Relaxed surfaces of BaLu2O4 (Pnma)

Miller indices refer to the conventional cell with roughly a = 10.3 Å, b = 3.4 Å, c = 11.9 Å. A slab's termination, or an adsorbate's site, needn't be the most stable one. Unless it was free, the lattice is the bulk crystal's, which may come from another functional.

A (100) slab (4 Ba, 8 Lu and 16 O atoms), relaxed in RPBE:
28
Lattice="3.436 0 0 0 12.146 0 0 0 26.1984" pbc="T T F"
Ba 2.577 4.092 8.057
O 0.859 2.204 8.475
O 0.859 5.924 9.052
Lu 2.577 1.286 9.721
Lu 2.577 7.341 9.811
O 2.577 11.284 9.759
O 0.859 8.58 10.346
O 2.577 3.519 10.713
Lu 0.859 10.758 10.972
O 0.859 0.915 11.223
Lu 0.859 4.709 11.43
O 2.577 6.294 11.63
O 2.577 10.204 12.681
Ba 2.577 1.841 13.09
Ba 0.859 7.914 13.109
O 0.859 4.131 13.518
O 0.859 0.221 14.568
Lu 2.577 10.782 14.768
O 2.577 6.988 14.976
Lu 2.577 4.685 15.226
O 0.859 9.592 15.485
O 2.577 2.507 15.852
Lu 0.859 1.268 16.387
O 0.859 5.211 16.439
Lu 0.859 7.359 16.478
O 2.577 11.997 17.147
O 2.577 8.277 17.723
Ba 0.859 10.165 18.142

A (100) slab with H added as an adsorbate (8 Ba, 1 H, 16 Lu and 32 O atoms, net moment 0.6 μB), relaxed in RPBE with the first 34 atoms held:
57
Lattice="6.8721 0 0 0 12.146 0 0 0 26.1984" pbc="T T F"
Ba 2.577 4.092 6.807
Ba 6.013 4.092 6.807
O 0.859 2.204 7.225
O 4.295 2.204 7.225
O 0.859 5.924 7.802
O 4.295 5.924 7.802
Lu 2.577 1.286 8.471
Lu 6.013 1.286 8.471
O 2.577 11.284 8.509
O 6.013 11.284 8.509
Lu 2.577 7.341 8.561
Lu 6.013 7.341 8.561
O 0.859 8.58 9.096
O 4.295 8.58 9.096
O 2.577 3.519 9.463
O 6.013 3.519 9.463
Lu 0.859 10.758 9.722
Lu 4.295 10.758 9.722
O 0.859 0.915 9.973
O 4.295 0.915 9.973
Lu 0.859 4.709 10.18
Lu 4.295 4.709 10.18
O 2.577 6.294 10.38
O 6.013 6.294 10.38
O 2.577 10.204 11.431
O 6.013 10.204 11.431
Ba 2.577 1.841 11.84
Ba 6.013 1.841 11.84
Ba 0.859 7.914 11.859
Ba 4.295 7.914 11.859
O 0.859 4.131 12.268
O 4.295 4.131 12.268
O 0.859 0.221 13.318
O 4.295 0.221 13.318
Lu 2.586 10.771 13.535
Lu 6.004 10.771 13.535
O 2.519 6.913 13.754
O 6.071 6.913 13.754
Lu 2.639 4.676 13.891
Lu 5.952 4.676 13.891
O 4.295 9.499 14.132
O 0.859 9.538 14.167
O 2.569 2.537 14.633
O 6.021 2.537 14.633
Lu 0.859 1.236 15.141
O 4.295 5.214 15.136
Lu 4.295 1.247 15.159
Lu 4.295 7.412 15.225
Lu 0.859 7.567 15.225
O 0.859 5.181 15.354
O 2.575 11.943 15.816
O 6.015 11.943 15.816
H 0.859 4.687 16.188
O 2.58 8.335 16.446
O 6.011 8.335 16.446
Ba 4.295 10.191 17.048
Ba 0.859 10.306 17.088

A (100) slab with H added as an adsorbate (8 Ba, 1 H, 16 Lu and 32 O atoms, net moment 0.2 μB), relaxed in RPBE with the first 34 atoms held:
57
Lattice="6.8721 0 0 0 12.146 0 0 0 26.1984" pbc="T T F"
Ba 2.577 4.092 6.807
Ba 6.013 4.092 6.807
O 0.859 2.204 7.225
O 4.295 2.204 7.225
O 0.859 5.924 7.802
O 4.295 5.924 7.802
Lu 2.577 1.286 8.471
Lu 6.013 1.286 8.471
O 2.577 11.284 8.509
O 6.013 11.284 8.509
Lu 2.577 7.341 8.561
Lu 6.013 7.341 8.561
O 0.859 8.58 9.096
O 4.295 8.58 9.096
O 2.577 3.519 9.463
O 6.013 3.519 9.463
Lu 0.859 10.758 9.722
Lu 4.295 10.758 9.722
O 0.859 0.915 9.973
O 4.295 0.915 9.973
Lu 0.859 4.709 10.18
Lu 4.295 4.709 10.18
O 2.577 6.294 10.38
O 6.013 6.294 10.38
O 2.577 10.204 11.431
O 6.013 10.204 11.431
Ba 2.577 1.841 11.84
Ba 6.013 1.841 11.84
Ba 0.859 7.914 11.859
Ba 4.295 7.914 11.859
O 0.859 4.131 12.268
O 4.295 4.131 12.268
O 0.859 0.221 13.318
O 4.295 0.221 13.318
Lu 2.577 10.788 13.524
Lu 6.013 10.775 13.535
O 6.013 6.988 13.726
O 2.577 7.019 13.782
Lu 6.013 4.644 13.955
Lu 2.577 4.697 13.974
O 0.882 9.569 14.271
O 4.271 9.569 14.272
O 2.577 2.516 14.612
O 6.013 2.5 14.605
Lu 0.866 1.278 15.138
Lu 4.288 1.279 15.138
O 0.842 5.22 15.17
O 4.311 5.22 15.17
Lu 0.782 7.361 15.186
Lu 4.371 7.361 15.187
O 2.577 11.96 15.855
O 6.013 11.964 15.867
O 6.013 8.286 16.453
O 2.576 8.062 16.697
Ba 0.82 10.297 16.981
Ba 4.333 10.297 16.98
H 2.575 7.536 17.517

A (100) slab with F added as an adsorbate (8 Ba, 1 F, 16 Lu and 32 O atoms, net moment 0.8 μB), relaxed in r2SCAN with the first 34 atoms held:
57
Lattice="6.7571 0 0 0 11.9302 0 0 0 26.1749" pbc="T T F"
Ba 4.181 10.912 6.668
Ba 6.069 4.019 6.854
O 4.261 1.409 7.175
O 0.728 1.985 7.303
O 0.759 5.81 8.006
O 4.323 5.793 8.048
Lu 2.461 1.493 8.449
Lu 2.539 7.078 8.532
O 5.84 11.012 8.492
O 2.602 11.136 8.476
Lu 5.913 1.27 8.61
Lu 5.91 7.22 8.648
O 4.169 8.534 8.969
O 0.904 8.452 9.087
O 5.897 3.404 9.451
O 2.546 3.343 9.646
Lu 0.884 10.571 9.743
O 0.852 0.833 10.005
Lu 4.217 10.599 10.028
O 4.255 0.853 10.115
Lu 0.854 4.625 10.112
Lu 4.22 4.635 10.076
O 2.524 6.142 10.379
O 5.927 6.187 10.446
O 2.502 10.119 11.398
O 5.926 10.062 11.404
Ba 2.541 1.73 11.815
Ba 0.845 7.803 11.793
Ba 5.912 1.838 11.882
Ba 4.216 7.695 11.86
O 0.831 4.097 12.271
O 4.256 4.154 12.277
O 0.83 0.222 13.229
O 4.233 0.177 13.296
Lu 2.535 4.627 13.62
O 2.504 6.816 13.58
Lu 2.556 10.619 13.6
Lu 5.888 10.611 13.592
O 5.929 6.797 13.692
Lu 5.887 4.573 13.946
O 4.212 9.275 14.013
O 0.862 9.335 14.202
O 5.863 2.482 14.565
O 2.553 2.596 14.675
Lu 0.838 1.234 15.022
Lu 0.875 7.195 15.088
O 0.933 5.025 15.163
O 4.159 5.169 15.157
Lu 4.244 7.438 15.228
Lu 4.221 1.156 15.307
O 2.416 11.731 15.589
O 6.022 11.744 15.631
O 6.02 7.897 16.331
O 2.467 7.602 16.438
Ba 0.826 9.981 16.81
Ba 2.72 4.35 16.909
F 3.958 2.151 17.245

A (100) slab (8 Ba, 16 Lu and 32 O atoms), relaxed in r2SCAN with the first 34 atoms held:
56
Lattice="6.7571 0 0 0 11.9302 0 0 0 26.1749" pbc="T T F"
Ba 4.181 10.912 6.668
Ba 6.069 4.019 6.854
O 4.261 1.409 7.175
O 0.728 1.985 7.303
O 0.759 5.81 8.006
O 4.323 5.793 8.048
Lu 2.461 1.493 8.449
Lu 2.539 7.078 8.532
O 5.84 11.012 8.492
O 2.602 11.136 8.476
Lu 5.913 1.27 8.61
Lu 5.91 7.22 8.648
O 4.169 8.534 8.969
O 0.904 8.452 9.087
O 5.897 3.404 9.451
O 2.546 3.343 9.646
Lu 0.884 10.571 9.743
O 0.852 0.833 10.005
Lu 4.217 10.599 10.028
O 4.255 0.853 10.115
Lu 0.854 4.625 10.112
Lu 4.22 4.635 10.076
O 2.524 6.142 10.379
O 5.927 6.187 10.446
O 2.502 10.119 11.398
O 5.926 10.062 11.404
Ba 2.541 1.73 11.815
Ba 0.845 7.803 11.793
Ba 5.912 1.838 11.882
Ba 4.216 7.695 11.86
O 0.831 4.097 12.271
O 4.256 4.154 12.277
O 0.83 0.222 13.229
O 4.233 0.177 13.296
Lu 2.54 4.634 13.648
O 2.503 6.818 13.56
Lu 2.537 10.6 13.599
Lu 5.903 10.59 13.564
O 5.905 6.797 13.67
Lu 5.873 4.605 13.933
O 4.211 9.308 14.029
O 0.86 9.368 14.223
O 5.853 2.487 14.588
O 2.588 2.567 14.701
Lu 0.847 1.254 15.026
Lu 4.218 1.113 15.143
Lu 0.843 7.235 15.064
O 0.917 5.047 15.184
O 4.155 5.171 15.201
Lu 4.296 7.458 15.226
O 2.434 11.758 15.627
O 5.998 11.774 15.668
O 6.03 7.95 16.372
O 2.496 7.376 16.5
Ba 0.688 9.983 16.823
Ba 2.575 4.952 17.011

A (100) slab (8 Ba, 16 Lu and 32 O atoms), relaxed in HSE06+D4 with the first 34 atoms held:
56
Lattice="6.7571 0 0 0 11.9302 0 0 0 26.1749" pbc="T T F"
Ba 4.181 10.912 6.668
Ba 6.069 4.019 6.854
O 4.261 1.409 7.175
O 0.728 1.985 7.303
O 0.759 5.81 8.006
O 4.323 5.793 8.048
Lu 2.461 1.493 8.449
Lu 2.539 7.078 8.532
O 5.84 11.012 8.492
O 2.602 11.136 8.476
Lu 5.913 1.27 8.61
Lu 5.91 7.22 8.648
O 4.169 8.534 8.969
O 0.904 8.452 9.087
O 5.897 3.404 9.451
O 2.546 3.343 9.646
Lu 0.884 10.571 9.743
O 0.852 0.833 10.005
Lu 4.217 10.599 10.028
O 4.255 0.853 10.115
Lu 0.854 4.625 10.112
Lu 4.22 4.635 10.076
O 2.524 6.142 10.379
O 5.927 6.187 10.446
O 2.502 10.119 11.398
O 5.926 10.062 11.404
Ba 2.541 1.73 11.815
Ba 0.845 7.803 11.793
Ba 5.912 1.838 11.882
Ba 4.216 7.695 11.86
O 0.831 4.097 12.271
O 4.256 4.154 12.277
O 0.83 0.222 13.229
O 4.233 0.177 13.296
O 2.5 6.829 13.533
Lu 5.903 10.594 13.544
Lu 2.543 4.639 13.633
Lu 2.537 10.605 13.59
O 5.91 6.806 13.653
Lu 5.878 4.61 13.915
O 4.212 9.309 14.011
O 0.86 9.377 14.217
O 5.853 2.492 14.568
O 2.588 2.57 14.68
Lu 0.848 1.267 15.019
Lu 0.853 7.246 15.049
Lu 4.217 1.124 15.136
O 0.925 5.055 15.175
O 4.158 5.179 15.186
Lu 4.307 7.467 15.209
O 2.431 11.772 15.626
O 5.997 11.793 15.673
O 6.038 7.969 16.354
O 2.509 7.362 16.481
Ba 0.658 10.011 16.787
Ba 2.584 4.97 16.98

A (100) slab with F added as an adsorbate (8 Ba, 1 F, 16 Lu and 32 O atoms, net moment 1 μB), relaxed in HSE06+D4 with the first 34 atoms held:
57
Lattice="6.7571 0 0 0 11.9302 0 0 0 26.1749" pbc="T T F"
Ba 4.181 10.912 6.668
Ba 6.069 4.019 6.854
O 4.261 1.409 7.175
O 0.728 1.985 7.303
O 0.759 5.81 8.006
O 4.323 5.793 8.048
Lu 2.461 1.493 8.449
Lu 2.539 7.078 8.532
O 5.84 11.012 8.492
O 2.602 11.136 8.476
Lu 5.913 1.27 8.61
Lu 5.91 7.22 8.648
O 4.169 8.534 8.969
O 0.904 8.452 9.087
O 5.897 3.404 9.451
O 2.546 3.343 9.646
Lu 0.884 10.571 9.743
O 0.852 0.833 10.005
Lu 4.217 10.599 10.028
O 4.255 0.853 10.115
Lu 0.854 4.625 10.112
Lu 4.22 4.635 10.076
O 2.524 6.142 10.379
O 5.927 6.187 10.446
O 2.502 10.119 11.398
O 5.926 10.062 11.404
Ba 2.541 1.73 11.815
Ba 0.845 7.803 11.793
Ba 5.912 1.838 11.882
Ba 4.216 7.695 11.86
O 0.831 4.097 12.271
O 4.256 4.154 12.277
O 0.83 0.222 13.229
O 4.233 0.177 13.296
Lu 2.523 4.613 13.602
O 2.504 6.831 13.589
Lu 2.56 10.639 13.565
Lu 5.894 10.618 13.605
O 5.892 6.818 13.68
Lu 5.871 4.596 13.918
O 4.204 9.282 14.023
O 0.854 9.349 14.248
O 5.866 2.492 14.536
O 2.561 2.624 14.686
Lu 0.835 1.255 15.008
Lu 0.871 7.196 15.041
O 0.918 5.041 15.161
O 4.14 5.184 15.175
Lu 4.105 7.413 15.151
Lu 4.251 1.158 15.297
O 2.445 11.754 15.574
O 6.055 11.753 15.637
O 2.415 7.684 16.43
O 5.945 8.063 16.386
Ba 1.088 10.061 16.789
Ba 2.691 4.276 16.86
F 3.961 2.137 17.26
